Relaxed surfaces of TaZnGaAl (Pmmm)

Miller indices refer to the conventional cell with roughly a = 4.0 Å, b = 4.0 Å, c = 3.9 Å. A slab's termination, or an adsorbate's site, needn't be the most stable one. Unless it was free, the lattice is the bulk crystal's, which may come from another functional.

A (111) slab (4 Al, 4 Ga, 4 Ta and 4 Zn atoms), relaxed in RPBE:
16
Lattice="5.6395 0 0 2.7535 4.9146 0 0 0 21.8274" pbc="T T F"
Al 1.391 2.416 7.242
Zn 4.21 2.41 7.185
Ga 5.595 4.873 7.181
Ta 2.77 4.866 7.63
Zn 1.471 0.838 9.727
Al 4.222 0.849 9.716
Ga 2.828 3.267 9.742
Ta 5.646 3.283 9.828
Ta 2.88 1.695 12
Ga 5.698 1.712 12.086
Al 4.303 4.129 12.111
Zn 7.054 4.14 12.1
Ta 0.116 0.113 14.197
Ga 2.93 0.106 14.646
Al 1.495 2.562 14.585
Zn 4.315 2.569 14.642

A (111) slab with O added as an adsorbate (4 Al, 4 Ga, 1 O, 4 Ta and 4 Zn atoms), relaxed in RPBE with the first 8 atoms held:
17
Lattice="2.7535 4.9146 0 -5.6395 0 0 0 0 21.8274" pbc="T T F"
Zn -1.429 2.41 5.935
Ga -0.045 4.873 5.931
Al -4.248 2.416 5.992
Ta -2.869 4.866 6.38
Zn -4.168 0.838 8.477
Al -1.417 0.849 8.466
Ga -2.812 3.267 8.492
Ta 0.006 3.283 8.578
Ta -2.78 1.703 10.769
Ga 0.056 1.67 10.792
Al -1.326 4.119 10.868
Zn 1.408 4.135 10.881
Ta -2.768 4.877 13.073
Ga -2.724 0.056 13.256
Al -4.181 2.39 13.334
Zn -1.175 2.408 13.271
O -2.967 3.388 14.304

A (111) slab with O added as an adsorbate (4 Al, 4 Ga, 1 O, 4 Ta and 4 Zn atoms), relaxed in RPBE with the first 8 atoms held:
17
Lattice="2.7535 4.9146 0 -5.6395 0 0 0 0 21.8274" pbc="T T F"
Zn -1.429 2.41 5.935
Ga -0.045 4.873 5.931
Al -4.248 2.416 5.992
Ta -2.869 4.866 6.38
Zn -4.168 0.838 8.477
Al -1.417 0.849 8.466
Ga -2.812 3.267 8.492
Ta 0.006 3.283 8.578
Ta -2.776 1.722 10.806
Ga 0.046 1.71 10.786
Al -1.337 4.142 10.845
Zn 1.403 4.152 10.843
Ta 0.113 0.216 12.999
Ga -2.674 0.17 13.274
Al -4.038 2.721 13.306
Zn -1.443 2.796 13.428
O 0.252 1.846 14.168

A (111) slab with H2O added as an adsorbate (4 Al, 4 Ga, 2 H, 1 O, 4 Ta and 4 Zn atoms), relaxed in RPBE with the first 8 atoms held:
19
Lattice="2.7535 4.9146 0 -5.6395 0 0 0 0 21.8274" pbc="T T F"
Zn -1.429 2.41 5.935
Ga -0.045 4.873 5.931
Al -4.248 2.416 5.992
Ta -2.869 4.866 6.38
Zn -4.168 0.838 8.477
Al -1.417 0.849 8.466
Ga -2.812 3.267 8.492
Ta 0.006 3.283 8.578
Ta -2.767 1.685 10.748
Ga 0.054 1.704 10.835
Al -1.336 4.122 10.864
Zn 1.424 4.143 10.851
Ta -5.525 0.109 13.016
Al -4.135 2.561 13.266
Zn -1.334 2.564 13.33
Ga -2.7 0.11 13.351
O -5.527 0.111 15.529
H -0.126 1.052 15.64
H -4.557 0.094 15.651

A (111) slab with H2O added as an adsorbate (4 Al, 4 Ga, 2 H, 1 O, 4 Ta and 4 Zn atoms), relaxed in RPBE with the first 8 atoms held:
19
Lattice="2.7535 4.9146 0 -5.6395 0 0 0 0 21.8274" pbc="T T F"
Zn -1.429 2.41 5.935
Ga -0.045 4.873 5.931
Al -4.248 2.416 5.992
Ta -2.869 4.866 6.38
Zn -4.168 0.838 8.477
Al -1.417 0.849 8.466
Ga -2.812 3.267 8.492
Ta 0.006 3.283 8.578
Ta -2.755 1.687 10.756
Ga 0.065 1.721 10.838
Zn 1.419 4.129 10.844
Al -1.348 4.128 10.858
Ta -5.548 0.123 12.936
Ga -2.727 0.112 13.345
Zn -1.342 2.574 13.348
Al -4.161 2.566 13.508
O 1.356 2.674 15.904
H 0.453 2.313 15.996
H 1.243 3.64 15.988
